Relaxed surfaces of Zr3Ba4O8Se2 (I4/mmm)

Miller indices refer to the conventional cell with roughly a = 4.2 Å, c = 33.0 Å. A slab's termination, or an adsorbate's site, needn't be the most stable one. Unless it was free, the lattice is the bulk crystal's, which may come from another functional.

A (001) slab (4 Ba, 8 O, 2 Se and 3 Zr atoms), relaxed in r2SCAN:
17
Lattice="4.2871 0 0 0 4.2871 0 0 0 29.6548" pbc="T T F"
Se 0 0 7.885
Ba 2.144 2.144 8.594
Zr 0 0 10.683
O 2.144 0 10.708
O 0 2.144 10.708
O 0 0 12.744
Ba 2.144 2.144 12.742
Zr 0 0 14.827
O 2.144 0 14.827
O 0 2.144 14.827
O 0 0 16.911
Ba 2.144 2.144 16.913
O 2.144 0 18.946
O 0 2.144 18.946
Zr 0 0 18.972
Ba 2.144 2.144 21.061
Se 0 0 21.769

A (101) slab (24 Ba, 48 O, 12 Se and 18 Zr atoms), relaxed in r2SCAN with the first 36 atoms held:
102
Lattice="8.5743 0 0 -2.1436 16.7511 0 0 0 28.5557" pbc="T T F"
Ba 0 9.699 12.152
Ba 4.287 9.699 12.152
O 2.144 11.845 12.429
O 6.431 11.845 12.429
Ba 0 13.852 12.688
Ba 4.287 13.852 12.688
O 2.144 15.928 12.956
O 6.431 15.928 12.956
Ba 2.144 1.254 13.224
Ba 6.431 1.254 13.224
O 0 3.26 13.482
O 4.287 3.26 13.482
Ba 2.144 5.406 13.759
Ba 6.431 5.406 13.759
Se 2.144 8.783 14.195
Se 6.431 8.783 14.195
O 0 11.571 14.555
Zr 2.144 11.553 14.552
O 4.287 11.571 14.555
Zr 6.431 11.553 14.552
O 2.144 13.587 14.815
O 6.431 13.587 14.815
O 0 15.654 15.082
Zr 2.144 15.654 15.082
O 4.287 15.654 15.082
Zr 6.431 15.654 15.082
O 0 0.969 15.348
O 4.287 0.969 15.348
Zr 0 3.003 15.611
O 2.144 2.986 15.608
Zr 4.287 3.003 15.611
O 6.431 2.986 15.608
Se 0 5.773 15.968
Se 4.287 5.773 15.968
Ba 0 9.15 16.404
Ba 4.287 9.15 16.404
Ba -0.001 10.856 7.831
O 1.896 12.674 8.338
O 6.679 12.671 8.338
Ba 4.281 14.296 8.628
Ba -0.001 14.498 8.714
O 2.179 16.538 8.834
O 6.402 16.55 8.836
Ba 2.136 1.726 9.226
Ba 6.433 1.653 9.198
O 0.035 3.88 9.322
O 4.255 3.9 9.326
Ba 2.149 5.826 9.439
Ba 6.424 5.822 9.45
Se 6.428 9.35 9.574
Se 2.144 9.352 9.574
Zr 2.158 12.085 10.241
Zr 6.415 12.086 10.24
O 4.287 12.273 10.334
O 0 12.041 10.378
O 2.099 14.149 10.663
O 6.477 14.149 10.661
Zr 2.154 16.188 10.841
Zr 6.419 16.188 10.843
O 4.288 16.21 10.865
O 0.001 16.294 10.858
O -0.033 1.547 11.131
O 4.323 1.549 11.124
Zr -0.005 3.57 11.334
Zr 4.291 3.568 11.335
O 6.43 3.612 11.325
O 2.145 3.561 11.352
Se 0.004 6.384 11.595
Se 4.284 6.394 11.601
O 2.17 11.208 16.623
O 6.429 11.215 16.624
Ba -0.019 13.354 16.948
Ba 4.274 13.344 16.954
O 2.152 15.36 17.163
O 6.437 15.375 17.168
Ba 2.121 0.722 17.472
Ba 6.423 0.72 17.466
O 4.3 2.744 17.696
O 0.008 2.768 17.702
Ba 2.094 4.983 18.358
Ba 6.477 4.985 18.351
O 0.03 11.093 18.46
O 4.319 11.098 18.522
Zr 2.099 11.106 18.611
Zr 6.399 11.112 18.615
Se 2.153 8.444 19.011
Se 6.475 8.448 19.016
O 2.17 13.051 19.037
O 6.467 13.053 19.048
O 0.03 15.108 19.058
Zr 2.11 15.129 19.131
O 4.31 15.104 19.062
Zr 6.397 15.143 19.143
O 2.19 2.403 19.503
O 6.433 2.399 19.503
O 0.031 0.34 19.628
O 4.314 0.356 19.572
Zr -0.039 2.397 19.688
Zr 4.26 2.371 19.655
Se 0.012 4.696 20.816
Se 4.302 4.785 20.789
Ba 4.312 7.761 21.079
